Relaxed structures: Si0.1875Ge0.8125/Si0.375Ge0.5Sn0.125 on Si0.5Ge0.5(001)

Each layer is strained to the substrate's lattice, and an alloy is one quasirandom cell.

Bulk Si0.375Ge0.5Sn0.125, strained in its (001) plane (16 Ge, 12 Si and 4 Sn atoms), relaxed in r2SCAN+rVV10:
32
Lattice="7.8362 0 0 0 7.8362 0 0 0 11.5455" pbc="T T T"
Ge 0.019 3.887 0.632
Ge 0.018 0.027 0.683
Ge 3.888 3.978 0.764
Ge 3.891 7.782 0.83
Si 5.917 0.055 2.086
Ge 5.93 3.863 2.064
Si 1.908 0.003 2.192
Ge 1.89 3.908 2.172
Si 1.823 1.938 3.533
Ge 6.021 1.94 3.52
Ge 1.903 5.889 3.618
Sn 5.913 5.888 3.617
Sn 3.9 2.036 4.958
Si 0.034 1.946 5.067
Ge 3.826 5.777 5.089
Ge 0.077 5.893 5.195
Si 0.026 0.031 6.526
Si 0.023 3.891 6.466
Si 3.899 3.96 6.584
Sn 3.911 7.781 6.659
Ge 5.918 3.916 7.902
Ge 1.922 3.953 7.934
Si 6.045 0.015 8.01
Si 1.806 7.811 8.036
Ge 1.827 1.955 9.319
Si 6.017 1.957 9.314
Si 1.918 5.893 9.387
Ge 5.92 5.893 9.39
Sn 3.931 1.94 10.764
Si 7.829 1.964 10.789
Ge 0.033 5.87 10.822
Ge 3.886 5.901 10.809

A superlattice of the two layers (65 Ge, 25 Si and 6 Sn atoms), relaxed in r2SCAN:
96
Lattice="7.8362 0 0 0 7.8362 0 0 0 34.2735" pbc="T T T"
Ge 7.834 0.066 0.713
Ge 0.024 3.846 0.66
Ge 3.89 3.971 0.777
Ge 3.92 7.779 0.842
Ge 5.908 3.947 2.125
Si 5.91 7.806 2.149
Ge 1.925 0.048 2.211
Ge 1.925 3.864 2.18
Ge 5.884 1.936 3.517
Si 5.924 5.897 3.523
Si 1.945 1.967 3.609
Ge 1.909 5.864 3.566
Ge 3.911 1.963 4.942
Ge 3.954 5.872 4.894
Ge 0 1.961 4.992
Ge 7.794 5.872 5.01
Ge 3.922 7.824 6.346
Si 7.828 0.003 6.366
Ge 3.954 3.928 6.366
Si 7.8 3.913 6.385
Ge 5.901 0 7.758
Ge 1.932 3.92 7.75
Si 5.901 3.915 7.756
Ge 1.932 7.831 7.75
Ge 1.949 1.955 9.19
Ge 5.884 1.988 9.159
Ge 5.887 5.845 9.158
Ge 1.946 5.877 9.187
Ge 3.932 1.962 10.594
Ge 7.819 1.96 10.624
Ge 3.925 5.87 10.588
Ge 7.825 5.872 10.617
Ge 3.922 3.918 12.027
Ge 3.958 7.831 12.018
Ge 7.828 3.922 12.055
Ge 7.796 7.828 12.054
Ge 1.975 0.014 13.42
Ge 1.968 3.9 13.463
Ge 5.864 3.945 13.488
Si 5.861 7.808 13.46
Si 1.965 1.939 14.814
Ge 5.867 1.917 14.852
Ge 1.985 5.894 14.861
Si 5.852 5.916 14.857
Ge 0.052 1.924 16.216
Ge 3.861 1.941 16.243
Ge 7.812 5.909 16.216
Ge 3.943 5.895 16.317
Ge 0.023 3.92 17.582
Ge 3.895 3.881 17.698
Ge 0.025 7.829 17.703
Ge 3.89 0.04 17.759
Ge 5.932 3.827 19.01
Si 5.901 0.089 19.05
Ge 1.899 3.91 19.117
Si 1.931 0.004 19.167
Si 1.814 1.945 20.487
Ge 6.036 1.942 20.506
Sn 5.882 5.883 20.534
Ge 1.938 5.884 20.576
Sn 3.893 2.042 21.909
Si 0.045 1.947 22.036
Ge 3.839 5.775 22.064
Ge 0.066 5.894 22.105
Si 0.024 3.903 23.404
Si 0.028 0.02 23.466
Si 3.903 3.955 23.543
Sn 3.915 7.791 23.619
Ge 5.926 3.917 24.846
Ge 1.918 3.959 24.875
Si 6.056 0.016 24.96
Si 1.8 7.809 24.983
Ge 1.817 1.96 26.259
Si 6.029 1.963 26.257
Si 1.914 5.891 26.328
Ge 5.926 5.89 26.333
Sn 3.933 1.94 27.689
Si 7.829 1.979 27.745
Ge 3.883 5.902 27.733
Ge 0.037 5.858 27.772
Ge 0.018 0.027 29.154
Ge 0.021 3.891 29.163
Ge 3.887 3.982 29.226
Ge 3.892 7.778 29.292
Si 5.915 0.044 30.544
Si 1.911 0.011 30.648
Ge 5.897 3.881 30.563
Ge 1.927 3.912 30.679
Si 1.855 1.921 32.015
Ge 5.982 1.926 31.969
Ge 1.925 5.921 32.093
Sn 5.895 5.911 32.122
Si 0.012 1.938 33.46
Sn 3.912 1.933 33.496
Ge 0.095 5.89 33.649
Ge 3.813 5.898 33.618
